Relaxed structures: Fm-3m NaCl(100) on I-4 ZnAl2Se4(001)

4 cells of NaCl(100) on 2 of ZnAl2Se4(001), with [01-1] along [110]; the film is strained by −0.1% and −0.1% in the plane and +0.3% along its normal. The learned potential PET-MAD placed the film on the substrate, for up to three pairs of terminations. DFT then relaxed up to 6 Å on each side of the interface, with the rest of the substrate held and the rest of the film rigid, and the same atoms of each slab alone.

The interface (16 Al, 28 Cl, 28 Na, 32 Se and 8 Zn atoms), relaxed in r2SCAN+rVV10:
112
Lattice="5.5429 5.5429 0 -5.5429 5.5429 0 0 0 53.76" pbc="T T F"
Se -1.39 4.227 7.349
Se -4.158 6.855 7.348
Se 1.331 6.907 7.688
Se -1.336 9.724 7.688
Zn -2.77 3.084 8.841
Zn -2.784 8.005 8.844
Al -5.259 5.55 8.877
Al -0.287 5.534 8.878
Al 2.771 5.546 8.874
Se -1.294 1.346 10.297
Se 1.293 4.197 10.294
Se -4.074 4.261 10.52
Se -1.47 6.825 10.518
Al -0.002 8.313 11.68
Al -0.002 2.77 11.799
Se -1.46 4.175 12.98
Se 4.083 4.175 12.98
Se -4.083 6.911 12.98
Se 1.46 6.911 12.98
Zn 0 0 14.415
Al -2.771 2.772 14.415
Al 2.771 2.771 14.415
Zn 0 5.543 14.415
Se -1.368 1.46 15.849
Se 1.368 4.083 15.849
Se -1.368 7.003 15.849
Se 1.368 9.626 15.849
Al -2.772 5.543 17.128
Al 2.771 5.543 17.128
Se 1.312 1.403 18.406
Se -1.312 4.14 18.406
Se 1.312 6.946 18.406
Se -1.312 9.683 18.406
Al 0 0 19.841
Zn -2.771 2.772 19.841
Zn 2.771 2.771 19.841
Al 0 5.543 19.841
Se -4.14 4.231 21.275
Se 1.403 4.231 21.275
Se -1.403 6.855 21.275
Se 4.14 6.855 21.275
Al 0.001 2.769 22.559
Al -0.002 8.316 22.557
Se -1.486 4.194 23.81
Se 4.093 4.181 23.84
Se -4.048 6.885 23.802
Se 1.464 6.926 23.841
Zn -0.102 0.158 25.244
Zn 0.127 5.403 25.225
Al -2.678 2.704 25.283
Al 2.691 2.849 25.26
Se 1.367 4.044 26.717
Se 4.03 6.885 26.729
Se -1.27 7.052 26.656
Se 1.332 9.635 26.695
Al -2.728 5.577 27.651
Cl -1.512 4.454 29.298
Cl -3.887 6.743 29.31
Na 1.6 4.335 29.419
Na -1.354 1.42 29.457
Na -1.088 7.237 29.698
Na 1.267 9.535 29.77
Cl 4.225 4.29 29.867
Cl 1.511 6.954 29.873
Cl -1.238 1.52 32.398
Cl 1.426 4.172 32.393
Cl -4.05 4.238 32.494
Na -1.307 4.256 32.467
Na 4.218 4.264 32.51
Na -4.045 6.981 32.466
Cl -1.306 6.995 32.47
Na 1.507 6.963 32.513
Na -1.292 1.459 35.252
Na -4.063 4.231 35.252
Cl -1.292 4.231 35.252
Na 1.48 4.231 35.252
Cl -4.063 7.002 35.252
Na -1.292 7.002 35.252
Cl 1.48 7.002 35.252
Cl -1.292 9.774 35.252
Cl -1.292 1.459 38.036
Cl -4.063 4.231 38.036
Na -1.292 4.231 38.036
Cl 1.48 4.231 38.036
Na -4.063 7.002 38.036
Cl -1.292 7.002 38.036
Na 1.48 7.002 38.036
Na -1.292 9.774 38.036
Na -1.292 1.459 40.82
Na -4.063 4.231 40.82
Cl -1.292 4.231 40.82
Na 1.48 4.231 40.82
Cl -4.063 7.002 40.82
Na -1.292 7.002 40.82
Cl 1.48 7.002 40.82
Cl -1.292 9.774 40.82
Cl -1.288 1.46 43.591
Cl -4.059 4.232 43.591
Na -1.279 4.238 43.621
Cl 1.484 4.232 43.591
Na -4.051 7.009 43.621
Cl -1.288 7.003 43.591
Na 1.492 7.009 43.621
Na -1.279 9.781 43.621
Na -1.286 1.462 46.332
Na -4.058 4.233 46.332
Na 1.485 4.233 46.332
Na -1.287 7.005 46.332
Cl -1.287 4.231 46.438
Cl -4.058 7.003 46.438
Cl 1.484 7.003 46.438
Cl -1.287 9.774 46.438

The strained slab of Fm-3m NaCl(100) alone (28 Cl and 28 Na atoms), relaxed in r2SCAN+rVV10:
56
Lattice="5.5429 5.5429 0 -5.5429 5.5429 0 0 0 30.24" pbc="T T F"
Cl -1.281 4.231 6.719
Cl -4.05 6.999 6.718
Cl 1.491 7.002 6.723
Cl -1.278 9.772 6.722
Na -1.278 1.461 6.828
Na -4.054 4.226 6.829
Na 1.491 4.228 6.827
Na -1.277 7.005 6.831
Na -1.283 4.232 9.524
Na -4.05 6.998 9.524
Na 1.491 7.002 9.529
Na -1.28 9.772 9.528
Cl -1.28 1.458 9.563
Cl -4.053 4.227 9.566
Cl 1.489 4.227 9.563
Cl -1.281 7.001 9.566
Na -1.284 1.457 12.336
Na -4.056 4.229 12.336
Cl -1.284 4.229 12.336
Na 1.487 4.229 12.336
Cl -4.056 7 12.336
Na -1.284 7 12.336
Cl 1.487 7 12.336
Cl -1.284 9.772 12.336
Cl -1.284 1.457 15.12
Cl -4.056 4.229 15.12
Na -1.284 4.229 15.12
Cl 1.487 4.229 15.12
Na -4.056 7 15.12
Cl -1.284 7 15.12
Na 1.487 7 15.12
Na -1.284 9.772 15.12
Na -1.284 1.457 17.904
Na -4.056 4.229 17.904
Cl -1.284 4.229 17.904
Na 1.487 4.229 17.904
Cl -4.056 7 17.904
Na -1.284 7 17.904
Cl 1.487 7 17.904
Cl -1.284 9.772 17.904
Cl -1.28 1.458 20.674
Cl -4.052 4.23 20.674
Na -1.272 4.236 20.705
Cl 1.491 4.23 20.674
Na -4.043 7.007 20.705
Cl -1.281 7.001 20.674
Na 1.499 7.007 20.705
Na -1.272 9.779 20.705
Na -1.279 1.46 23.416
Na -4.051 4.231 23.416
Na 1.492 4.231 23.416
Na -1.279 7.003 23.416
Cl -1.28 4.229 23.522
Cl -4.051 7.001 23.522
Cl 1.492 7.001 23.522
Cl -1.28 9.772 23.522
